Relaxed structures from a DFT study of these cases:
- interstitial S in RuSi (Pm-3m)
- a neutral Ru vacancy in RuSi (Pm-3m)
- S trapped at a vacancy of Ru in RuSi (Pm-3m)
- a neutral Si vacancy in RuSi (Pm-3m)
- S trapped at a vacancy of Si in RuSi (Pm-3m)
- S migration by the interstitial mechanism in RuSi (Pm-3m)

They can include metastable forms, forms that only their symmetry keeps from distorting, and reference structures, such as a clean host or a free molecule. Many lattices were held, and may come from another functional. Learned potentials proposed many of the starting structures, and made any amorphous part.

A supercell (54 Ru, 1 S and 54 Si atoms), relaxed in r2SCAN:
109
Lattice="8.7551 0 8.7551 0 8.7551 8.7551 0 -8.7551 8.7551" pbc="T T T"
Si 1.452 -1.552 4.418
Si 1.413 1.459 4.966
Ru 2.945 -0.052 5.845
Ru 5.83 -0.002 5.832
Si 1.458 -4.363 7.279
Si 1.458 -1.473 7.314
Si 4.395 -1.467 7.314
Si 4.383 1.459 7.298
Si 1.458 4.392 7.313
Si 1.463 1.459 7.435
Ru 2.944 -5.784 8.748
Ru 2.92 -2.893 8.745
Ru 2.92 5.812 8.745
Ru 5.838 -2.91 8.754
Ru 2.921 0.004 8.753
Ru 5.835 0.002 8.754
Ru 2.921 2.915 8.753
Ru 5.835 2.917 8.754
Si 1.413 -7.296 9.627
Si 1.452 -4.284 10.175
Si 4.413 -4.304 10.196
Si 7.289 -1.472 10.216
Si 1.461 -1.428 10.226
Si 4.379 -1.429 10.223
Si 1.457 1.459 10.237
Si 4.378 1.459 10.22
Si 7.287 1.459 10.219
Si 1.461 4.347 10.226
Si 4.379 4.348 10.223
Si 1.452 7.204 10.175
S 1.734 -7.296 11.674
Ru 5.831 -5.825 11.674
Ru 2.969 -5.478 11.674
Ru 0.001 -2.867 11.674
Ru 5.852 -2.901 11.674
Ru 2.932 -2.763 11.674
Ru 8.71 -0.129 11.674
Ru 2.917 0.048 11.674
Ru 5.839 0.007 11.674
Ru 2.918 2.871 11.674
Ru 5.839 2.912 11.674
Ru 2.932 5.682 11.674
Ru 0.001 5.785 11.674
Ru 5.852 5.82 11.674
Ru 2.97 8.396 11.674
Si 4.365 -7.296 13.1
Si 7.292 -4.386 13.122
Si 7.289 -1.472 13.132
Si 1.461 -1.428 13.122
Si 4.379 -1.429 13.124
Si 1.457 1.459 13.111
Si 4.378 1.459 13.128
Si 7.287 1.459 13.128
Si 1.461 4.347 13.122
Si 4.379 4.348 13.124
Si 7.289 4.391 13.132
Si 1.452 -4.285 13.173
Si 4.413 -4.304 13.152
Si 4.413 7.222 13.152
Ru 2.944 -5.784 14.6
Ru 5.83 -5.834 14.588
Ru 2.92 -2.894 14.602
Ru 5.838 -2.91 14.594
Ru 8.751 -2.932 14.595
Ru 2.921 0.004 14.595
Ru 5.835 0.002 14.593
Ru 8.715 -0.044 14.624
Ru 2.921 2.915 14.595
Ru 5.835 2.917 14.593
Ru 8.715 2.962 14.624
Ru 2.92 5.812 14.602
Ru 5.838 5.829 14.594
Si 1.463 1.459 15.912
Si 7.27 -7.296 16.024
Si 7.268 -4.368 16.017
Si 1.458 -1.473 16.035
Si 4.395 -1.467 16.034
Si 4.383 1.459 16.05
Si 4.395 4.386 16.033
Si 7.269 7.287 16.017
Si 4.395 -4.369 16.07
Si 7.269 -1.469 16.086
Si 7.27 1.459 16.079
Si 7.269 4.387 16.086
Ru 8.715 -5.793 17.479
Ru 5.838 -2.926 17.509
Ru 8.751 -2.905 17.508
Ru 2.945 -0.052 17.503
Ru 5.83 -0.002 17.515
Ru 8.748 0.002 17.52
Ru 5.83 2.921 17.515
Ru 8.748 2.917 17.52
Ru 8.751 5.823 17.508
Ru 8.715 8.711 17.479
Si 7.289 -4.364 18.971
Si 4.413 -1.533 18.951
Si 7.292 -1.45 18.981
Si 4.365 1.46 19.003
Si 7.277 1.459 18.988
Si 7.292 4.369 18.981
Ru 8.71 -5.707 20.429
Ru 5.831 -0.011 20.429
Ru 8.748 0.017 20.429
Ru 8.748 2.902 20.429
Si 7.292 -1.45 21.877
Si 7.277 1.459 21.871
Ru 8.748 0.002 23.338
Ru 8.748 2.917 23.338
Ru 8.751 -2.905 23.351

A supercell (53 Ru, 1 S and 54 Si atoms), relaxed in r2SCAN:
108
Lattice="8.7551 0 8.7551 0 8.7551 8.7551 0 -8.7551 8.7551" pbc="T T T"
Ru 2.918 0.011 2.929
Ru 0.011 2.918 2.929
Si 1.454 -1.463 4.394
Si 1.45 1.45 4.41
Ru 0.002 -2.925 5.843
Ru 2.921 -2.914 5.838
Ru 2.913 0.002 5.839
Ru 5.818 0 5.822
Ru 0.003 2.912 5.839
Ru 0 5.818 5.822
Si 1.463 -4.37 7.295
Si 1.459 -1.46 7.303
Si 4.382 -1.46 7.297
Si 1.458 1.457 7.302
Si 4.37 1.458 7.295
Si 1.458 4.37 7.295
Ru 0.001 -5.793 8.755
Ru 2.947 -5.808 8.755
Ru 2.92 -2.909 8.755
Ru 5.843 -2.913 8.755
Ru 2.912 0.002 8.755
Ru 5.83 0.004 8.756
Ru 0.002 2.912 8.755
Ru 2.918 2.919 8.755
Ru 0.004 5.83 8.756
Si 7.369 -1.386 10.142
Si 1.463 -4.37 10.216
Si 4.395 -4.36 10.209
Si 1.459 -1.46 10.208
Si 4.382 -1.46 10.214
Si 1.458 1.457 10.209
Si 4.37 1.458 10.215
Si 1.458 4.37 10.215
Si 4.376 4.376 10.206
Si 7.233 1.446 10.271
Si 1.446 7.233 10.271
Si 1.545 -7.21 10.403
Ru 2.949 -5.806 11.699
Ru 0.002 -2.924 11.668
Ru 2.921 -2.914 11.673
Ru 5.848 -2.908 11.668
Ru 2.913 0.002 11.672
Ru 5.818 0 11.689
Ru 0.003 2.913 11.672
Ru 2.923 2.923 11.671
Ru 5.84 2.925 11.678
Ru 0 5.818 11.689
Ru 2.925 5.84 11.678
Ru 8.724 -0.032 11.752
Si 4.382 -7.303 13.141
Si 1.453 -4.373 13.141
Si 4.4 -4.355 13.132
Si 7.286 -4.374 13.126
Si 1.454 -1.463 13.117
Si 4.381 -1.469 13.127
Si 7.288 -1.467 13.142
Si 1.45 1.449 13.1
Si 4.382 1.453 13.125
Si 7.292 1.454 13.149
Si 1.453 4.382 13.125
Si 4.401 4.4 13.133
Si 7.287 4.381 13.139
Si 4.381 7.286 13.139
Ru 2.923 -5.832 14.595
Ru 5.84 -5.83 14.587
Ru 2.925 -2.915 14.587
Ru 5.841 -2.914 14.596
Ru 2.919 0.011 14.581
Ru 5.831 0.001 14.599
Ru 8.749 -0.006 14.631
Ru 0.011 2.918 14.581
Ru 2.949 2.949 14.567
Ru 5.842 2.92 14.593
Ru 5.848 5.847 14.597
Si 1.546 1.545 15.862
Si 7.234 -7.309 15.996
Si 1.447 -1.522 15.996
Si 4.386 1.463 16.05
Si 4.376 -4.379 16.059
Si 7.298 -4.386 16.06
Si 4.369 -1.457 16.06
Si 7.293 -1.463 16.054
Si 7.295 1.458 16.058
Si 4.395 4.395 16.057
Si 7.296 4.382 16.053
Si 7.368 7.368 16.124
Ru 5.839 -5.837 17.51
Ru 2.918 -2.916 17.51
Ru 5.84 -2.916 17.51
Ru 8.751 -2.915 17.511
Ru 2.962 0.001 17.511
Ru 5.841 -0.004 17.511
Ru 8.754 -0.002 17.51
S 0.543 0.542 17.509
Ru 5.846 2.919 17.511
Si 7.298 -4.386 18.961
Si 4.369 -1.457 18.961
Si 7.293 -1.462 18.967
Si 4.386 1.463 18.971
Si 7.295 1.459 18.963
Si 7.296 4.382 18.968
Ru 5.841 -2.914 20.424
Ru 5.831 0.001 20.423
Ru 8.749 -0.006 20.39
Ru 5.842 2.92 20.428
Si 7.288 -1.468 21.879
Si 7.292 1.454 21.872
Ru 8.724 -0.032 23.269

A supercell (53 Ru, 1 S and 54 Si atoms), relaxed in r2SCAN:
108
Lattice="8.7551 0 8.7551 0 8.7551 8.7551 0 -8.7551 8.7551" pbc="T T T"
Si 1.459 -1.458 4.395
Si 1.456 1.462 4.378
Ru 0.001 -2.912 5.834
Ru 2.921 -2.92 5.846
Ru 2.914 0 5.835
Ru 0 2.918 5.837
Ru 2.917 2.917 5.839
Si 1.456 -4.366 7.293
Si 1.456 -1.455 7.295
Si 4.369 -1.456 7.294
Si 1.46 1.461 7.295
Si 4.38 1.463 7.293
Si 1.456 4.374 7.293
Ru 2.9 0.002 8.749
Ru 5.811 0.006 8.748
Ru 2.921 -5.832 8.755
Ru 2.918 -2.917 8.757
Ru 5.833 -2.921 8.755
Ru 2.916 2.918 8.755
Ru 5.828 2.928 8.756
Ru 2.934 5.822 8.771
S 0.415 8.374 9.201
Si 1.458 -4.358 10.213
Si 4.377 -4.376 10.206
Si 1.457 -1.456 10.21
Si 4.361 -1.457 10.213
Si 1.456 1.458 10.211
Si 4.369 1.46 10.212
Si 7.258 1.498 10.186
Si 1.459 4.356 10.214
Si 4.394 4.361 10.208
Si 1.504 -7.178 10.254
Si 7.184 -1.504 10.252
Si 1.635 7.115 10.376
Ru 0.002 -5.832 11.676
Ru 2.934 -5.835 11.688
Ru 0.005 -2.917 11.67
Ru 2.924 -2.924 11.677
Ru 5.837 -2.933 11.687
Ru 2.918 -0.004 11.671
Ru 5.833 -0.001 11.676
Ru 8.745 0.011 11.7
Ru 0.001 2.917 11.669
Ru 2.921 2.908 11.677
Ru 5.841 2.915 11.677
Ru 0.018 5.823 11.686
Ru 2.968 5.788 11.723
Ru 2.934 8.738 11.687
Si 4.391 -7.286 13.144
Si 1.454 -4.375 13.132
Si 7.286 -4.39 13.144
Si 1.458 -1.457 13.118
Si 4.376 -1.453 13.132
Si 7.294 -1.454 13.133
Si 1.456 1.46 13.125
Si 4.377 1.462 13.133
Si 7.302 1.454 13.124
Si 1.453 4.361 13.147
Si 7.293 4.38 13.133
Si 4.395 7.303 13.148
Si 4.397 -4.396 13.151
Si 4.402 4.355 13.158
Ru 5.827 -8.753 14.582
Ru 5.844 -5.843 14.6
Ru 8.754 -5.825 14.581
Ru 0.002 -2.92 14.584
Ru 2.933 -2.932 14.588
Ru 5.839 -2.916 14.594
Ru 2.92 -0.001 14.585
Ru 5.838 0.001 14.592
Ru 8.752 0.003 14.593
Ru 2.92 2.915 14.596
Ru 5.84 2.915 14.596
Ru 5.842 5.837 14.597
Si 1.502 -1.505 15.946
Si 4.39 -4.39 16.043
Si 7.293 -4.379 16.047
Si 4.38 -1.456 16.048
Si 7.295 -1.459 16.05
Si 1.429 1.491 16.021
Si 7.292 1.464 16.048
Si 4.377 4.379 16.05
Si 7.272 7.33 16.027
Si 4.37 1.454 16.056
Si 7.302 4.385 16.056
Si 7.411 -7.409 16.164
Ru 8.749 -5.805 17.502
Ru 5.838 -2.915 17.51
Ru 8.754 -2.897 17.504
Ru 2.938 0.009 17.496
Ru 5.836 0.003 17.505
Ru 8.747 0.009 17.503
Ru 5.838 2.917 17.51
Ru 8.752 2.917 17.506
Ru 8.745 5.815 17.494
Si 7.296 -4.367 18.967
Si 4.399 -1.459 18.97
Si 7.297 -1.455 18.966
Si 4.38 1.462 18.966
Si 7.295 1.46 18.968
Si 7.294 4.376 18.966
Ru 5.848 -2.921 20.432
Ru 5.84 0 20.424
Ru 8.754 0.002 20.41
Ru 5.841 2.915 20.427
Si 7.296 -1.456 21.881
Si 7.293 1.463 21.892
Ru 8.748 0.009 23.317

A supercell (54 Ru, 1 S and 53 Si atoms), relaxed in r2SCAN:
108
Lattice="8.7551 0 8.7551 0 8.7551 8.7551 0 -8.7551 8.7551" pbc="T T T"
Ru 0 0.002 0.008
Ru 0 -2.915 2.917
Ru 0.008 0.008 2.926
Ru 2.913 0.006 2.926
Si 1.46 -1.537 4.378
S 1.458 1.247 4.379
Ru 0.002 -5.834 5.836
Ru 0 -2.915 5.839
Ru 2.92 -2.915 5.839
Ru 0.008 0.007 5.83
Ru 2.913 0.006 5.831
Ru 5.83 0.004 5.838
Si 1.46 -4.379 7.295
Si 1.46 -1.471 7.31
Si 4.38 -1.462 7.299
Si 1.46 1.489 7.333
Si 4.387 1.463 7.304
Si 1.46 4.382 7.298
Ru 0.001 -5.835 8.746
Ru 0 0.002 8.748
Ru 2.919 0.002 8.749
Ru 0.001 -2.917 8.756
Ru 2.92 -2.917 8.756
Ru 5.837 0.001 8.756
Ru 0.001 2.92 8.766
Ru 2.919 2.92 8.766
Ru 0.001 5.838 8.755
Si 1.46 -7.266 10.179
Si 1.46 -4.373 10.213
Si 4.368 -4.388 10.225
Si 1.46 -1.458 10.217
Si 4.381 -1.462 10.214
Si 7.295 -1.462 10.212
Si 1.46 1.459 10.22
Si 4.378 1.461 10.217
Si 7.289 1.463 10.207
Si 1.46 4.376 10.216
Si 4.382 4.38 10.212
Si 1.46 7.284 10.202
Ru 2.943 -5.816 11.653
Ru 0.002 -2.911 11.675
Ru 2.918 -2.911 11.675
Ru 5.837 -2.918 11.674
Ru -0.001 0.003 11.672
Ru 2.92 0.003 11.672
Ru 5.845 0.004 11.673
Ru 0.002 2.921 11.675
Ru 2.918 2.92 11.675
Ru 5.827 2.921 11.673
Ru 2.92 5.84 11.672
Ru 5.838 5.837 11.674
Si 4.413 -7.266 13.133
Si 1.46 -4.38 13.133
Si 4.38 -4.373 13.133
Si 7.298 -4.38 13.133
Si 1.46 -1.463 13.133
Si 4.376 -1.458 13.133
Si 7.284 -1.469 13.133
Si 1.46 1.462 13.133
Si 4.376 1.461 13.133
Si 7.262 1.489 13.133
Si 1.46 4.365 13.133
Si 4.377 4.375 13.133
Si 7.295 4.382 13.133
Si 4.391 7.286 13.133
Ru 2.943 -5.816 14.614
Ru 5.848 -5.834 14.593
Ru 0.002 -2.911 14.592
Ru 2.918 -2.911 14.592
Ru 5.837 -2.918 14.593
Ru 0 0.003 14.594
Ru 2.92 0.003 14.595
Ru 5.845 0.004 14.593
Ru 2.918 2.92 14.591
Ru 5.827 2.921 14.593
Ru 8.733 2.939 14.614
Ru 5.837 5.837 14.593
Si 7.298 -7.294 16.05
Si 4.368 -4.388 16.042
Si 1.46 -1.458 16.049
Si 1.46 1.459 16.047
Si 4.378 1.461 16.05
Si 7.307 4.367 16.042
Si 7.293 -4.375 16.054
Si 4.381 -1.462 16.053
Si 7.295 -1.462 16.054
Si 7.289 1.463 16.06
Si 4.382 4.38 16.054
Si 7.295 7.293 16.053
Ru 5.837 -5.835 17.511
Ru 2.92 -2.917 17.51
Ru 5.838 -2.92 17.511
Ru 2.92 0.002 17.518
Ru 5.837 0.001 17.511
Ru 2.919 2.92 17.501
Ru 5.838 2.92 17.51
Ru 5.838 5.836 17.511
Si 7.307 -4.388 18.979
Si 4.38 -1.462 18.967
Si 7.295 -1.462 18.969
Si 4.387 1.463 18.962
Si 7.298 1.461 18.972
Si 7.293 4.38 18.967
Ru 8.732 -5.816 20.408
Ru 5.83 0.004 20.428
Ru 5.848 2.921 20.428
Si 7.299 -1.458 21.888
Si 7.3 1.461 21.888
